Relaxed surfaces of SrCsI3 (Pnma)

Miller indices refer to the conventional cell with roughly a = 9.1 Å, b = 12.7 Å, c = 8.7 Å. A slab's termination, or an adsorbate's site, needn't be the most stable one. Unless it was free, the lattice is the bulk crystal's, which may come from another functional.

A (010) slab (4 Cs, 12 I and 4 Sr atoms), relaxed in r2SCAN with the first 10 atoms held:
20
Lattice="8.675 0 0 0 9.1842 0 0 0 26.4358" pbc="T T F"
I 5.093 0.133 11.911
Cs 4.109 3.893 11.911
I 7.919 4.725 11.911
Cs 0.229 8.485 11.911
I 1.665 1.814 14.525
I 2.672 6.406 14.525
Sr 4.337 0 15.078
Sr 0 4.592 15.078
I 6.003 2.778 15.632
I 7.01 7.37 15.632
I 5.954 2.735 8.164
I 7.058 7.327 8.164
Sr 8.575 4.516 8.798
Sr 4.438 9.108 8.798
I 1.77 1.837 9.239
I 2.568 6.429 9.239
Cs 0.031 0.695 17.95
Cs 4.307 5.287 17.95
I 0.55 4.481 18.269
I 3.787 9.073 18.269

A (100) slab (8 Cs, 24 I and 8 Sr atoms), relaxed in r2SCAN:
40
Lattice="8.675 0 0 0 12.6694 0 0 0 33.7839" pbc="T T F"
I 7.181 6.548 8.453
I 7.181 12.456 8.453
I 3.556 9.502 9.52
I 4.453 3.167 9.841
Cs 8.44 3.167 9.762
Sr 4.505 6.461 10.083
Sr 4.505 12.543 10.083
Cs 8.458 9.502 10.559
I 1.723 0.422 11.799
I 1.723 5.913 11.799
I 5.974 6.859 12.923
I 5.974 12.145 12.923
Cs 4.078 3.167 13.793
I 0.805 9.502 14.421
I 7.997 3.167 14.56
Sr 0.074 6.357 14.591
Sr 0.074 12.647 14.591
Cs 4.574 9.502 15.408
I 2.746 0.56 16.397
I 2.746 5.774 16.397
I 7.083 6.895 17.387
I 7.083 12.109 17.387
Cs 0.237 3.167 18.375
Sr 4.411 0.022 19.193
Sr 4.411 6.313 19.193
I 3.659 9.502 19.224
I 5.142 3.167 19.363
Cs 8.416 9.502 19.991
I 1.637 0.525 20.861
I 1.637 5.81 20.861
I 6.06 6.757 21.985
I 6.06 12.248 21.985
Cs 4.121 3.167 23.225
Sr 0.167 0.127 23.701
Sr 0.167 6.208 23.701
I 0.116 9.502 23.943
Cs 4.102 9.502 24.022
I 7.894 3.167 24.264
I 2.844 0.213 25.331
I 2.844 6.122 25.331

A (101) slab (8 Cs, 24 I and 8 Sr atoms), relaxed in r2SCAN with the first 20 atoms held:
40
Lattice="12.6694 0 0 0 12.6335 0 0 0 27.1833" pbc="T T F"
Cs 9.502 5.948 11.394
Cs 9.502 12.579 11.727
I 0.554 8.059 12.006
I 5.781 8.059 12.006
I 6.888 3.135 12.075
I 12.116 3.135 12.075
Cs 3.167 11.248 12.354
Cs 3.167 5.246 12.687
I 6.888 11.738 14.496
I 12.116 11.738 14.496
I 3.167 1.836 14.553
I 9.502 7.96 14.735
Sr 0 2.259 15.194
Sr 6.335 2.259 15.194
Sr 0 8.575 15.194
Sr 6.335 8.575 15.194
I 3.167 9.191 15.652
I 9.502 2.681 15.834
I 0.554 5.412 15.891
I 5.781 5.412 15.891
I 3.167 8.737 8.089
I 6.97 5.763 8.236
I 12.034 5.763 8.236
I 9.502 1.999 8.37
Sr 0.066 8.854 8.941
Sr 6.269 8.854 8.941
Sr 6.356 2.655 8.964
Sr 12.648 2.655 8.964
I 3.167 3.197 9.198
I 9.502 9.36 9.333
I 0.38 12.074 9.557
I 5.955 12.074 9.557
Cs 9.502 11.79 17.594
Cs 9.502 6.052 17.944
I 0.422 1.566 18.357
I 5.913 1.566 18.357
Cs 3.167 4.217 18.361
I 6.837 9.037 18.359
I 12.167 9.037 18.359
Cs 3.167 11.504 18.505

A (001) slab (8 Cs, 24 I and 8 Sr atoms), relaxed in r2SCAN:
40
Lattice="9.1842 0 0 0 12.6694 0 0 0 32.7229" pbc="T T F"
I 7.351 0.257 8.257
I 7.351 6.078 8.257
I 4.53 9.502 9.397
Cs 0.104 3.167 9.797
Cs 8.469 9.502 9.827
Sr 4.77 -0.001 10.032
Sr 4.77 6.336 10.032
I 4.119 3.167 10.457
I 1.768 6.814 11.405
I 1.768 12.19 11.405
I 6.429 6.783 12.728
I 6.429 12.221 12.728
I 9.164 3.167 13.634
Cs 3.909 9.502 13.868
Sr 0.136 6.36 14.22
Sr 0.136 12.644 14.22
Cs 5.375 3.167 14.435
I 0.226 9.502 15.011
I 2.948 0.498 15.79
I 2.948 5.837 15.79
I 7.541 0.498 16.933
I 7.541 5.837 16.933
I 4.818 9.502 17.712
Cs 0.783 3.167 18.288
Sr 4.728 6.36 18.503
Sr 4.728 12.644 18.503
Cs 8.501 9.502 18.854
I 4.572 3.167 19.088
I 1.837 6.783 19.994
I 1.837 12.221 19.994
I 6.36 6.814 21.318
I 6.36 12.19 21.318
I 8.712 3.167 22.266
Sr 0.178 -0.001 22.691
Sr 0.178 6.336 22.691
Cs 4.697 3.167 22.925
Cs 3.877 9.502 22.896
I 9.122 9.502 23.326
I 2.759 0.257 24.465
I 2.759 6.078 24.465
